Relaxed surfaces of SiO2 (P63/mmc)

Miller indices refer to the conventional cell with roughly a = 5.2 Å, c = 8.5 Å. A slab's termination, or an adsorbate's site, needn't be the most stable one. Unless it was free, the lattice is the bulk crystal's, which may come from another functional.

A (10-10) slab (48 O and 24 Si atoms), relaxed in r2SCAN with the first 28 atoms held:
72
Lattice="8.5389 0 0 0 10.4706 0 0 0 27.3217" pbc="T T F"
O 0 0 11.394
O 4.269 0 11.394
O 0 5.235 11.394
O 4.269 5.235 11.394
Si 0.533 0 12.905
O 2.135 0 12.905
Si 3.737 0 12.905
Si 0.533 5.235 12.905
O 2.135 5.235 12.905
Si 3.737 5.235 12.905
O 0 1.309 13.661
O 4.269 1.309 13.661
O 0 3.926 13.661
O 4.269 3.926 13.661
O 0 6.544 13.661
O 4.269 6.544 13.661
O 0 9.162 13.661
O 4.269 9.162 13.661
Si 4.802 2.618 14.417
O 6.404 2.618 14.417
Si 8.006 2.618 14.417
Si 4.802 7.853 14.417
O 6.404 7.853 14.417
Si 8.006 7.853 14.417
O 0 2.618 15.928
O 4.269 2.618 15.928
O 0 7.853 15.928
O 4.269 7.853 15.928
O 8.299 2.506 6.904
O 4.509 7.741 6.904
Si 0.353 2.808 8.265
Si 3.916 8.043 8.265
O 2.079 2.712 8.395
O 2.19 7.947 8.395
Si 3.52 2.906 8.883
Si 0.749 8.141 8.883
O 0.148 4.305 8.961
O 4.163 4.329 8.991
O 4.122 9.541 8.961
O 0.106 9.564 8.991
O 4.365 1.688 9.387
O 8.443 6.923 9.387
O 8.514 1.759 9.514
O 4.295 6.995 9.514
O 6.404 0.138 9.861
Si 4.798 0.157 9.88
Si 7.998 0.317 9.911
O 6.405 5.374 9.861
Si 8.01 5.393 9.88
Si 4.81 5.553 9.911
Si 0.541 2.3 17.411
Si 3.74 2.46 17.442
Si 3.729 7.536 17.411
Si 0.529 7.696 17.442
O 2.135 2.479 17.46
O 2.134 7.715 17.46
O 0.025 0.858 17.808
O 4.244 6.094 17.808
O 4.174 0.93 17.935
O 0.095 6.165 17.935
O 8.433 3.524 18.331
O 4.375 8.76 18.331
O 4.417 3.548 18.36
Si 7.79 4.947 18.439
O 8.391 8.783 18.36
Si 5.019 10.183 18.439
O 6.349 5.141 18.927
O 6.46 10.376 18.927
Si 4.623 5.045 19.057
Si 8.186 10.281 19.057
O 0.24 0.112 20.417
O 4.03 5.347 20.417

A (10-10) slab (24 O and 12 Si atoms), relaxed in r2SCAN with the first 12 atoms held:
36
Lattice="5.2353 0 0 0 8.5389 0 0 0 25.8104" pbc="T T F"
Si 0 0.533 11.394
O 0 2.135 11.394
Si 0 3.737 11.394
O 1.309 0 12.15
O 3.926 0 12.15
O 1.309 4.269 12.15
O 3.926 4.269 12.15
Si 2.618 4.802 12.905
O 2.618 6.404 12.905
Si 2.618 8.006 12.905
O 2.618 0 14.417
O 2.618 4.269 14.417
O 2.618 2.135 6.334
Si 2.618 0.537 6.807
Si 2.618 3.732 6.807
O 1.307 0.104 7.638
O 3.929 0.104 7.638
O 1.307 4.166 7.638
O 3.929 4.166 7.638
O 0 6.404 8.208
Si 0 4.794 8.366
Si 0 8.015 8.366
O 0 4.327 9.883
O 0 8.482 9.883
Si 2.618 0.533 15.948
O 2.618 2.135 15.904
Si 2.618 3.737 15.948
O 1.294 4.283 16.651
O 3.941 4.283 16.651
O 1.294 8.525 16.651
O 3.941 8.525 16.651
O 0 6.404 17.428
Si 0 4.789 17.481
Si 0 8.02 17.481
O 0 0.003 18.989
O 0 4.267 18.989

A (0001) slab (32 O and 16 Si atoms), relaxed in r2SCAN with the first 30 atoms held:
48
Lattice="5.2353 0 0 0 9.0678 0 0 0 30.7977" pbc="T T F"
O 2.618 0 11.129
O 1.309 2.267 11.129
O 3.926 2.267 11.129
O 0 4.534 11.129
O 1.309 6.801 11.129
O 3.926 6.801 11.129
Si 0 3.023 11.662
Si 2.618 7.557 11.662
O 0 3.023 13.264
O 2.618 7.557 13.264
Si 0 3.023 14.866
Si 2.618 7.557 14.866
O 2.618 0 15.399
O 1.309 2.267 15.399
O 3.926 2.267 15.399
O 0 4.534 15.399
O 1.309 6.801 15.399
O 3.926 6.801 15.399
Si 2.618 1.511 15.931
Si 0 6.045 15.931
O 2.618 1.511 17.534
O 0 6.045 17.534
Si 2.618 1.511 19.136
Si 0 6.045 19.136
O 2.618 0 19.668
O 1.309 2.267 19.668
O 3.926 2.267 19.668
O 0 4.534 19.668
O 1.309 6.801 19.668
O 3.926 6.801 19.668
O 5.209 5.353 6.268
Si 0.108 4.914 7.705
O 1.528 4.04 8.126
O 4.243 3.681 8.212
Si 2.786 3.183 8.34
O 2.618 1.729 8.985
O 0.007 5.974 8.967
Si 2.616 1.507 10.621
Si 0.001 6.045 10.561
Si 5.234 3.027 20.176
Si 2.619 7.556 20.236
O 0 2.805 21.813
O 2.625 7.628 21.83
Si 0.168 1.351 22.457
O 1.625 0.853 22.586
O 4.145 0.494 22.672
Si 2.725 8.688 23.093
O 2.592 8.248 24.53

A (10-11) slab (48 O and 24 Si atoms), relaxed in r2SCAN with the first 30 atoms held:
72
Lattice="10.016 0 0 -2.7365 10.1067 0 0 0 25.7333" pbc="T T F"
O 0.219 1.415 10.864
O 5.227 1.415 10.864
O -0.465 3.942 10.864
O -1.149 6.469 10.864
O 3.859 6.469 10.864
O -1.833 8.995 10.864
Si -0.011 2.709 11.782
Si -1.379 7.762 11.782
Si 4.997 1.353 12.449
Si 3.629 6.406 12.449
O 1.355 3.079 12.533
O -0.013 8.132 12.533
O 3.859 2.401 12.867
O 8.867 2.401 12.867
O 3.175 4.927 12.867
O 2.491 7.454 12.867
O 7.499 7.454 12.867
O 1.807 9.981 12.867
O 6.363 1.723 13.2
O 4.995 6.776 13.2
Si 2.721 3.449 13.284
Si 1.353 8.502 13.284
Si 7.729 2.093 13.952
Si 6.361 7.146 13.952
O 8.183 0.86 14.869
O 2.491 3.386 14.869
O 7.499 3.386 14.869
O 6.815 5.913 14.869
O 1.123 8.44 14.869
O 6.131 8.44 14.869
O 6.638 4.497 6.726
O 0.63 8.283 7.652
Si 6.369 4.46 8.222
O 4.563 0.526 8.508
O 2.687 6.641 8.536
O 5.756 2.998 8.836
O 5.184 5.526 8.806
Si 1.149 7.13 8.756
Si 0.705 9.499 8.78
O 0.248 5.796 8.947
O 6.777 9.935 8.922
Si 5.251 9.599 9.01
O 2.091 0.275 9.093
O 7.053 0.719 9.132
O 4.773 8.131 9.056
O 7.692 4.767 9.222
Si 5.582 1.514 9.302
Si 4.125 6.577 9.283
Si -0.959 5.187 9.915
O 1.11 8.354 9.928
Si 0.738 0.178 9.962
O 5.235 1.5 15.804
Si 7.306 4.667 15.818
Si 5.61 9.677 15.771
Si 2.222 3.28 16.45
Si 0.763 8.343 16.43
O -1.347 5.086 16.516
O -0.705 9.144 16.596
O 4.255 9.578 16.637
Si 1.094 0.26 16.724
O 1.567 1.729 16.678
O 6.097 4.059 16.784
O 6.848 10.026 16.814
O 1.165 4.335 16.924
O 0.583 6.861 16.9
Si 5.642 0.356 16.952
Si 5.197 2.724 16.977
O 3.659 3.212 17.199
O 1.784 9.329 17.226
Si -0.022 5.395 17.513
O 5.719 1.572 18.08
O -0.286 5.354 19.009

A (20-21) slab (80 O and 40 Si atoms), relaxed in r2SCAN with the first 42 atoms held:
120
Lattice="10.4706 0 0 2.6177 17.6693 0 0 0 24.6753" pbc="T T F"
O 5.235 13.667 10.329
O 10.471 13.667 10.329
Si 5.235 2.061 10.375
Si 10.471 2.061 10.375
Si 5.235 15.216 10.74
Si 10.471 15.216 10.74
O 1.309 2.381 11.242
O 3.926 2.381 11.242
O 6.544 2.381 11.242
O 9.162 2.381 11.242
O 5.235 11.216 11.242
O 10.471 11.216 11.242
Si 5.235 7.217 11.744
Si 10.471 7.217 11.744
Si 2.618 2.702 12.109
Si 7.853 2.702 12.109
O 5.235 8.765 12.155
O 10.471 8.765 12.155
O 1.309 6.508 12.338
O 3.926 6.508 12.338
O 6.544 6.508 12.338
O 9.162 6.508 12.338
O 5.235 15.343 12.338
O 10.471 15.343 12.338
O 2.618 4.251 12.52
O 7.853 4.251 12.52
Si 5.235 10.314 12.566
Si 10.471 10.314 12.566
Si 2.618 5.799 12.931
Si 7.853 5.799 12.931
O 2.618 1.8 13.433
O 7.853 1.8 13.433
O 3.926 10.634 13.433
O 6.544 10.634 13.433
O 9.162 10.634 13.433
O 11.779 10.634 13.433
Si 5.235 15.469 13.935
Si 10.471 15.469 13.935
Si 2.618 10.955 14.3
Si 7.853 10.955 14.3
O 5.235 17.018 14.346
O 10.471 17.018 14.346
Si 7.98 8.347 7.254
O 2.627 10.056 7.368
O 7.809 10.007 7.559
O 4.141 7.877 7.883
O 9.4 7.995 7.94
O 2.614 16.426 7.903
O 7.851 16.398 7.908
O 1.515 7.63 7.995
O 5.26 5.485 8.061
O 10.411 5.515 8.059
O 6.754 7.677 8.056
Si 2.755 8.622 8.195
Si 5.354 7.034 8.541
Si 10.587 7.055 8.54
Si 7.944 11.193 8.563
Si 2.721 10.88 8.795
Si 4.353 4.421 8.864
Si 9.549 4.421 8.874
O 4.069 11.741 8.942
O 9.347 11.721 8.955
O 5.186 3.085 9.092
O 10.419 3.108 9.104
O 11.938 11.82 9.13
O 6.673 11.843 9.156
O 8.143 4.722 9.363
O 2.96 4.765 9.363
Si 2.619 16.617 9.47
Si 7.854 16.615 9.471
O 2.755 9.449 9.645
O 5.247 0.538 9.911
O 10.48 0.541 9.907
Si 5.245 12.145 9.958
Si 10.607 12.148 9.96
O 5.26 7.094 10.135
O 10.488 7.108 10.137
O 3.911 15.923 10.188
O 6.557 15.928 10.192
O 9.144 15.915 10.189
O 11.792 15.93 10.19
O 2.637 5.954 14.527
O 7.839 5.956 14.527
O 3.914 14.748 14.482
O 6.558 14.75 14.479
O 9.145 14.769 14.484
O 11.794 14.766 14.488
Si 2.532 0.881 14.724
Si 7.936 0.88 14.723
O 2.577 12.474 14.767
O 7.893 12.474 14.774
O 5.236 8.364 14.946
O 10.469 3.764 15.02
Si 2.614 14.068 15.204
Si 7.857 14.072 15.206
O 2.892 9.885 15.543
O 7.579 9.883 15.541
O 3.886 1.208 15.64
O 6.58 1.206 15.637
O 1.286 1.37 15.624
O 9.179 1.372 15.627
Si 10.469 2.318 15.863
Si 4.027 8.83 16.021
Si 6.444 8.829 16.021
Si 2.743 6.042 16.116
Si 7.729 6.041 16.116
Si 5.234 1.747 16.173
Si 10.471 4.628 16.462
O 3.886 4.98 16.609
O 6.584 4.979 16.604
O 3.195 7.524 16.565
O 7.276 7.524 16.566
O 1.309 5.549 16.712
O 9.162 5.549 16.714
O 2.624 14.265 16.77
O 7.848 14.302 16.766
O 5.236 9.339 17.058
O 5.235 2.87 17.262
O 10.471 3.175 17.285
Si 5.236 4.554 17.394

A (11-22) slab (40 O and 20 Si atoms), relaxed in r2SCAN with the first 22 atoms held:
60
Lattice="9.0678 0 0 0 10.016 0 0 0 24.878" pbc="T T F"
Si 1.511 2.726 10.486
Si 3.023 7.734 10.486
O 2.267 1.587 11.323
O 6.801 1.587 11.323
O 1.511 4.091 11.323
O 2.267 6.595 11.323
O 6.801 6.595 11.323
O 3.023 9.099 11.323
Si 3.023 0.449 12.161
Si 1.511 5.457 12.161
O 4.534 0.903 12.439
O 0 5.911 12.439
Si 6.045 1.357 12.717
Si 7.557 6.365 12.717
O 2.267 0.219 13.555
O 6.801 0.219 13.555
O 6.045 2.723 13.555
O 2.267 5.227 13.555
O 6.801 5.227 13.555
O 7.557 7.731 13.555
Si 6.045 4.089 14.392
Si 7.557 9.097 14.392
O 2.438 3.785 6.38
O 7.493 9.249 6.749
Si 2.591 4.012 7.864
Si 7.661 8.908 8.214
O 4.255 4.081 8.387
O 1.766 5.504 8.358
O 8.907 7.63 8.414
Si 1.238 6.969 8.484
Si 5.733 3.994 8.819
O 6.634 2.718 9.031
O 2.148 2.98 9.052
O 2.319 7.994 9.052
O 6.538 8.075 9.092
O 6.346 5.401 9.169
O 7.869 0.206 9.267
Si 7.618 1.636 9.926
Si 6.04 6.849 9.935
O 4.476 7.081 10.235
O 9.015 2.346 10.259
O 4.59 4.765 14.604
O 0.02 9.505 14.71
Si 3.072 5.134 14.934
Si 1.536 10.009 14.986
O 1.241 1.506 15.706
O 2.521 3.787 15.721
O 2.79 6.471 15.712
O 6.643 3.75 15.823
O 6.831 8.738 15.807
O 2.487 9.064 15.839
Si 1.165 3.052 15.997
O 9.04 3.965 16.375
Si 6.191 7.434 16.461
O 7.105 6.166 16.56
Si 2.946 7.728 16.786
O 4.696 7.658 16.788
Si 7.478 4.495 17.016
O 2.301 7.653 18.153
O 7.341 4.225 18.494

A (11-20) slab (64 O and 32 Si atoms), relaxed in r2SCAN with the first 40 atoms held:
96
Lattice="9.0678 0 0 0 17.0777 0 0 0 24.1906" pbc="T T F"
O 4.534 0 10.786
Si 3.023 0.533 10.786
O 3.023 2.135 10.786
Si 3.023 3.737 10.786
O 4.534 4.269 10.786
Si 6.045 4.802 10.786
O 6.045 6.404 10.786
Si 6.045 8.006 10.786
O 4.534 8.539 10.786
Si 3.023 9.071 10.786
O 3.023 10.674 10.786
Si 3.023 12.276 10.786
O 4.534 12.808 10.786
Si 6.045 13.341 10.786
O 6.045 14.943 10.786
Si 6.045 16.545 10.786
O 2.267 0 12.095
O 6.801 0 12.095
O 2.267 4.269 12.095
O 6.801 4.269 12.095
O 2.267 8.539 12.095
O 6.801 8.539 12.095
O 2.267 12.808 12.095
O 6.801 12.808 12.095
O 0 0 13.404
Si 7.557 0.533 13.404
O 7.557 2.135 13.404
Si 7.557 3.737 13.404
O 0 4.269 13.404
Si 1.511 4.802 13.404
O 1.511 6.404 13.404
Si 1.511 8.006 13.404
O 0 8.539 13.404
Si 7.557 9.071 13.404
O 7.557 10.674 13.404
Si 7.557 12.276 13.404
O 0 12.808 13.404
Si 1.511 13.341 13.404
O 1.511 14.943 13.404
Si 1.511 16.545 13.404
O 2.335 0.183 6.889
O 2.335 12.626 6.889
O 7.36 2.097 7.811
O 1.58 6.404 7.813
O 7.36 10.711 7.811
Si 1.609 13.324 8.094
O 1.571 14.943 8.112
Si 1.609 16.562 8.094
O 8.989 4.288 8.171
O 8.989 8.52 8.171
O 0.019 12.848 8.216
O 0.019 17.038 8.216
Si 1.396 4.842 8.253
Si 1.396 7.967 8.253
Si 7.987 0.906 8.819
Si 7.878 3.253 8.837
Si 7.878 9.555 8.837
Si 7.987 11.902 8.819
O 6.818 0.044 9.501
O 6.789 4.253 9.454
O 2.275 4.38 9.471
O 2.275 8.429 9.471
O 6.789 8.556 9.454
O 6.818 12.765 9.501
O 2.234 12.852 9.539
O 2.234 17.034 9.539
O 8.545 2.141 9.849
O 8.545 10.667 9.849
O 4.011 2.128 14.342
O 4.011 10.68 14.342
O 2.256 0.017 14.736
O 2.284 4.226 14.69
O 6.768 4.313 14.652
O 6.768 8.495 14.652
O 2.284 8.582 14.69
O 2.256 12.791 14.736
O 6.809 12.919 14.72
O 6.809 16.967 14.72
Si 3.344 1.016 15.354
Si 3.453 3.364 15.372
Si 3.453 9.445 15.372
Si 3.344 11.792 15.354
Si 5.93 13.381 15.938
Si 5.93 16.505 15.938
O 4.553 4.31 15.975
O 4.553 8.499 15.975
O 4.455 12.827 16.019
O 4.455 17.059 16.019
Si 6.143 4.785 16.097
O 6.105 6.404 16.079
Si 6.143 8.023 16.097
O 2.827 2.173 16.38
O 2.827 10.636 16.38
O 6.114 14.943 16.378
O 6.869 4.087 17.302
O 6.869 8.722 17.302
